Relaxed surfaces of Ca4Ba3BrClH12 (P-6)

Miller indices refer to the conventional cell with roughly a = 9.9 Å, c = 4.0 Å. A slab's termination, or an adsorbate's site, needn't be the most stable one. Unless it was free, the lattice is the bulk crystal's, which may come from another functional.

A (10-10) slab (6 Ba, 2 Br, 8 Ca, 2 Cl and 24 H atoms), relaxed in r2SCAN with the first 19 atoms held:
42
Lattice="4.073 0 0 0 9.8715 0 0 0 31.6803" pbc="T T F"
H 0 7.063 12.338
Ba 2.037 1.779 12.509
H 0 3.205 13.024
H 2.037 4.795 13.231
Ba 2.037 7.329 13.83
Br 0 0 14.417
H 2.037 2.704 15.036
Ca 0 3.9 15.208
H 0 6.211 15.231
H 2.037 7.983 16.449
Ba 2.037 0.763 16.912
H 0 2.536 17.18
Cl 2.037 4.936 17.267
Ca 0 7.237 17.398
H 0 9.476 17.889
Ca 0 3.671 19.193
H 2.037 8.501 19.162
H 2.037 1.511 19.406
H 0 6.061 19.389
H 2.037 3.087 7.788
Ba 2.037 5.613 8.46
Cl 2.037 0.074 8.801
Ca 0 2.26 8.948
H 0 7.096 9.034
H 0 4.464 9.32
H 2.037 3.424 10.449
Ca 0 8.68 10.618
H 0 1.161 10.919
H 2.037 6.152 10.915
Ca 0 4.966 11.568
H 2.037 9.019 11.768
Ca 0 0.05 20.079
H 2.037 4.119 20.319
H 0 2.18 20.921
Ba 2.037 6.653 21.103
H 0 8.129 21.419
H 2.037 9.797 21.751
Ba 2.037 2.517 22.453
Br 0 5.057 23.166
Ca 0 8.903 23.451
H 0 1.202 23.654
H 2.037 8.063 23.826

A (10-10) slab (6 Ba, 2 Br, 8 Ca, 2 Cl and 24 H atoms), relaxed in r2SCAN with the first 19 atoms held:
42
Lattice="4.073 0 0 0 9.8715 0 0 0 31.6243" pbc="T T F"
H 2.037 2.704 12.322
Ca 0 3.9 12.494
H 0 6.211 12.518
H 2.037 7.983 13.735
Ba 2.037 0.763 14.198
H 0 2.536 14.466
Cl 2.037 4.936 14.553
Ca 0 7.237 14.685
H 0 9.476 15.175
H 2.037 8.501 16.449
Ca 0 3.671 16.48
H 2.037 1.511 16.693
H 0 6.061 16.675
Ca 0 0 17.403
H 2.037 4.12 17.601
H 0 2.127 18.174
Ba 2.037 6.715 18.344
H 0 8.14 18.859
H 2.037 9.731 19.066
H 2.037 7.024 7.673
H 2.037 3.931 8.106
H 0 0.808 8.163
Ca 0 8.478 8.163
Ca 0 4.881 8.8
H 2.037 9.036 9.193
Ba 2.037 1.777 9.665
H 0 6.905 9.702
H 0 3.215 10.266
H 2.037 4.851 10.591
Ba 2.037 7.324 11.231
Br 0 0.021 11.68
Ba 2.037 2.405 19.605
Br 0 4.929 20.346
H 0 1.273 20.908
H 2.037 7.634 20.896
Ca 0 8.803 21.085
H 2.037 3.132 22.252
H 0 7.32 22.788
Ca 0 2.241 22.924
Ba 2.037 5.782 22.87
Cl 2.037 0.245 23.126
H 0 4.26 23.894

A (11-20) slab (9 Ba, 3 Br, 12 Ca, 3 Cl and 36 H atoms), relaxed in r2SCAN with the first 28 atoms held:
63
Lattice="4.073 0 0 0 17.0979 0 0 0 31.0029" pbc="T T F"
Ca 0 0 12.836
Cl 2.037 5.699 12.836
Br 0 11.399 12.836
H 2.037 1.664 12.976
H 0 14.871 13.231
H 2.037 8.748 13.652
Ca 0 3.641 13.872
Ca 0 7.626 14.1
H 2.037 16.144 14.206
H 0 1.456 14.567
H 2.037 13.431 14.724
H 2.037 3.469 15.068
H 0 5.613 15.236
Ba 2.037 10.812 15.378
Ca 0 14.38 15.471
H 0 9.32 15.645
Ba 2.037 0.942 15.992
H 2.037 7.839 16.26
H 0 12.213 16.496
H 0 16.37 16.647
Ba 2.037 5.345 17.009
Br 0 2.85 17.771
Ca 0 8.549 17.771
Cl 2.037 14.248 17.771
H 2.037 10.213 17.912
H 0 6.322 18.167
H 2.037 0.199 18.587
Ca 0 12.19 18.808
Cl 2.037 14.197 8.063
H 2.037 0.199 8.718
Ca 0 12.454 9.185
Ca 0 16.18 9.287
H 0 10.284 9.418
H 2.037 4.683 9.681
H 2.037 7.103 9.935
H 2.037 12.065 10.183
Ba 2.037 2.289 10.409
Ca 0 5.898 10.518
H 0 14.277 10.494
H 0 0.804 10.706
Ba 2.037 9.394 10.97
H 2.037 16.375 11.29
H 0 3.603 11.556
H 0 7.878 11.78
Ba 2.037 13.903 12.168
Ca 0 16.142 19.041
H 2.037 7.615 19.109
H 0 10.013 19.537
H 2.037 4.943 19.707
H 2.037 11.995 20.016
H 0 14.083 20.23
Ca 0 5.85 20.278
Ba 2.037 2.347 20.402
H 0 0.768 20.537
Ba 2.037 9.479 21.009
H 2.037 16.171 21.149
H 0 3.799 21.245
H 0 7.736 21.415
Ba 2.037 13.681 22.008
Ca 0 17.068 22.547
H 2.037 1.036 22.911
Br 0 11.272 22.939
H 0 14.982 23.111

A (0001) slab (9 Ba, 3 Br, 12 Ca, 3 Cl and 36 H atoms), relaxed in r2SCAN with the first 21 atoms held:
63
Lattice="9.8715 0 0 -4.9357 8.549 0 0 0 25.9826" pbc="T T F"
Ca 0 0 11.973
H 3.811 0.728 11.973
Ca 6.2 0.923 11.973
H 0.396 2.227 11.973
Ca 2.635 2.718 11.973
H 7.336 2.936 11.973
H 3.661 4.885 11.973
Ca 5.972 4.908 11.973
Br 0 5.699 11.973
H -3.205 7.093 11.973
H 2.809 7.778 11.973
H 8.36 0.71 14.01
H 1.37 0.954 14.01
Cl 4.936 2.85 14.01
Ba -0.763 3.204 14.01
H 1.888 3.667 14.01
H -2.704 5.08 14.01
Ba 2.542 6.286 14.01
H 5.076 6.885 14.01
Ba -1.779 7.607 14.01
H 0.816 8.35 14.01
H 0.578 2.066 7.606
H -3.435 7.016 7.606
H 2.858 8.016 7.606
H 4.016 0.95 7.806
H 7.04 3.003 7.806
H 3.751 4.596 7.806
Br 0 5.699 7.753
Ca 0 0 8.162
Ca 6.247 0.956 8.202
Ca 2.64 2.66 8.202
Ca 5.92 4.932 8.202
H 8.314 0.78 9.783
H 1.454 0.959 9.783
Ba -0.75 3.285 9.816
Ba 2.466 6.257 9.816
H 5.039 6.811 9.783
Ba -1.716 7.556 9.816
Cl 4.936 2.85 10.036
H 1.87 3.677 9.988
H -2.686 5.091 9.988
H 0.816 8.33 9.988
Ca 0 0 15.98
H 0.315 2.309 16.033
H -3.094 7.122 16.033
H 2.779 7.667 16.033
H 3.827 0.622 16.068
H 7.42 3.003 16.068
H 3.561 4.924 16.068
Br 0 5.699 16.074
Ca 6.231 0.907 16.218
Ca 2.606 2.699 16.218
Ca 5.97 4.943 16.218
H 8.256 0.759 17.582
H 1.465 1.02 17.582
H 5.086 6.77 17.582
Cl 4.936 2.85 17.889
Ba -0.803 3.094 18.085
H 1.675 3.874 18.121
H -2.418 5.161 18.121
Ba 2.658 6.307 18.085
Ba -1.855 7.698 18.085
H 0.743 8.063 18.121

A (10-11) slab (9 Ba, 3 Br, 12 Ca, 3 Cl and 36 H atoms), relaxed in r2SCAN with the first 26 atoms held:
63
Lattice="9.8715 0 0 4.9357 9.4697 0 0 0 27.1386" pbc="T T F"
Br 9.871 8.649 11.577
H 11.242 3.489 11.78
H 8.36 3.269 11.885
Ca 5.972 7.935 11.917
H 13.532 7.914 11.927
H 5.752 2.449 12.275
Ba 3.156 1.778 12.595
H 7.336 6.155 12.765
H 10.012 1.126 12.905
Ca 12.506 5.957 12.859
H 10.267 5.515 13.07
Ba 7.478 0.585 13.163
Ca 6.2 4.337 13.631
H 3.811 4.161 13.715
H 7.168 8.966 13.682
Ca 9.871 3.504 14.028
H 11.76 7.69 14.29
H 7.745 2.808 14.36
Ba 9.109 7.272 14.489
Cl 4.936 6.952 14.641
H 1.731 2.189 14.655
Br 4.936 0.931 15.254
H 11.242 5.241 15.457
Ca 1.036 0.217 15.594
H 8.596 0.196 15.604
H 8.36 5.021 15.562
Br 9.575 6.887 7.687
H 3.627 5.618 8.234
H 5.763 0.736 8.722
Ca 5.769 6.118 8.665
H 5.075 8.262 8.729
Ba 3.17 0.063 8.847
H 1.646 2.028 8.865
H 6.963 4.308 9.017
Ba 12.308 8.123 9.247
H 10.083 3.787 9.439
Ca 2.398 4.068 9.471
H 3.943 2.423 9.964
H 7.116 7.252 10.034
Ca 6.216 2.508 10.106
H 7.908 0.974 10.388
Ca 9.952 1.909 10.579
H 11.689 5.979 10.596
Ba 9.026 5.566 10.73
H 1.702 0.349 10.894
Cl 4.867 5.218 11.09
H 5.756 4.087 15.935
H 9.884 2.941 16.338
H 7.429 7.974 16.263
Ba 3.055 3.592 16.5
Ca 12.612 7.643 16.658
Ba 7.457 2.2 16.906
H 10.288 7.258 16.871
H 2.44 1.172 17.141
Ca 6.279 6.09 17.167
H 4.019 5.865 17.277
Ca 9.639 5.13 17.481
H 11.498 9.379 17.925
H 7.54 4.349 18.138
Cl 5.114 8.561 18.052
Ba 8.86 8.949 18.182
H 11.528 4.643 18.367
H 8.163 6.651 18.367

A (0001) slab (18 Ba, 6 Br, 24 Ca, 6 Cl and 72 H atoms), relaxed in r2SCAN with the first 62 atoms held:
126
Lattice="9.8715 0 0 0 17.0979 0 0 0 28.0191" pbc="T T F"
H 8.36 0.71 11.973
H 1.37 0.954 11.973
Cl 4.936 2.85 11.973
Ba 9.109 3.204 11.973
H 1.888 3.667 11.973
H 7.168 5.08 11.973
Ba 2.542 6.286 11.973
H 5.076 6.885 11.973
Ba 8.092 7.607 11.973
H 0.816 8.35 11.973
H 3.425 9.259 11.973
H 6.306 9.503 11.973
Cl 0 11.399 11.973
Ba 4.173 11.753 11.973
H 6.824 12.216 11.973
H 2.232 13.629 11.973
Ba 7.478 14.835 11.973
H 0.141 15.434 11.973
Ba 3.156 16.156 11.973
H 5.752 16.899 11.973
Ca 0 0 14.01
H 3.811 0.728 14.01
Ca 6.2 0.923 14.01
H 0.396 2.227 14.01
Ca 2.635 2.718 14.01
H 7.336 2.936 14.01
H 3.661 4.885 14.01
Ca 5.972 4.908 14.01
Br 0 5.699 14.01
H 6.667 7.093 14.01
H 2.809 7.778 14.01
Ca 4.936 8.549 14.01
H 8.747 9.277 14.01
Ca 1.265 9.472 14.01
H 5.331 10.776 14.01
Ca 7.571 11.267 14.01
H 2.4 11.485 14.01
H 8.596 13.434 14.01
Ca 1.036 13.457 14.01
Br 4.936 14.248 14.01
H 1.731 15.642 14.01
H 7.745 16.327 14.01
H 8.36 0.71 16.046
H 1.37 0.954 16.046
Cl 4.936 2.85 16.046
Ba 9.109 3.204 16.046
H 1.888 3.667 16.046
H 7.168 5.08 16.046
Ba 2.542 6.286 16.046
H 5.076 6.885 16.046
Ba 8.092 7.607 16.046
H 0.816 8.35 16.046
H 3.425 9.259 16.046
H 6.306 9.503 16.046
Cl 0 11.399 16.046
Ba 4.173 11.753 16.046
H 6.824 12.216 16.046
H 2.232 13.629 16.046
Ba 7.478 14.835 16.046
H 0.141 15.434 16.046
Ba 3.156 16.156 16.046
H 5.752 16.899 16.046
Ba 7.62 14.858 7.819
H 5.676 16.887 7.803
Ba 4.18 11.656 7.917
H 2.478 13.857 7.896
H 0.1 16.052 7.916
Ba 2.845 16.399 7.878
H 6.684 12.478 8.075
H 6.052 9.659 8.298
Cl 9.827 11.588 8.255
H 3.184 9.582 8.647
H 1.307 1.226 9.066
H 3.935 4.391 9.562
Br 0.382 5.012 9.643
Ca 7.469 10.867 9.62
H 7.674 16.495 9.718
H 3.829 0.857 9.808
H 7.129 2.868 9.833
H 6.442 6.948 9.757
Br 4.932 14.443 9.832
Ca 1.176 13.419 9.894
H 8.991 14.412 9.872
H 1.803 15.61 9.925
Ca 6.082 0.866 9.974
H 2.764 7.694 9.98
Ca 4.822 8.593 9.956
H 8.908 9.165 10.023
Ca 1.362 9.532 10.014
H 5.228 10.883 9.987
H 2.528 11.635 9.973
Ca 2.539 2.774 10.117
Ca 5.988 4.856 10.148
Ca 9.83 16.806 10.148
Ca 4.895 8.257 17.871
Ca 7.475 11.322 17.902
Ca 1.052 13.405 17.871
H 3.972 0.616 17.997
Ca 6.298 0.983 18.005
H 0.293 2.334 18.032
H 7.464 3.087 18.046
Ca 1.146 9.415 18.045
H 7.7 16.243 18.039
Ca 9.758 0.044 18.063
Ca 6.112 4.87 18.125
H 4.055 5.863 18.147
H 6.738 7.061 18.094
Br 9.868 5.894 18.187
H 8.765 9.406 18.211
H 2.193 11.417 18.186
H 2.739 7.946 18.301
H 1.506 15.497 18.262
Ca 2.533 2.318 18.399
Br 5.317 13.561 18.377
H 8.87 12.94 18.457
H 6.242 9.775 18.953
H 8.12 1.033 19.372
H 1.117 1.11 19.721
Cl 4.892 3.039 19.764
H 1.748 3.929 19.944
Ba 9.116 3.107 20.102
H 7.414 5.308 20.124
H 5.036 7.503 20.104
Ba 7.78 7.85 20.141
Ba 2.684 6.309 20.2
H 0.741 8.338 20.216
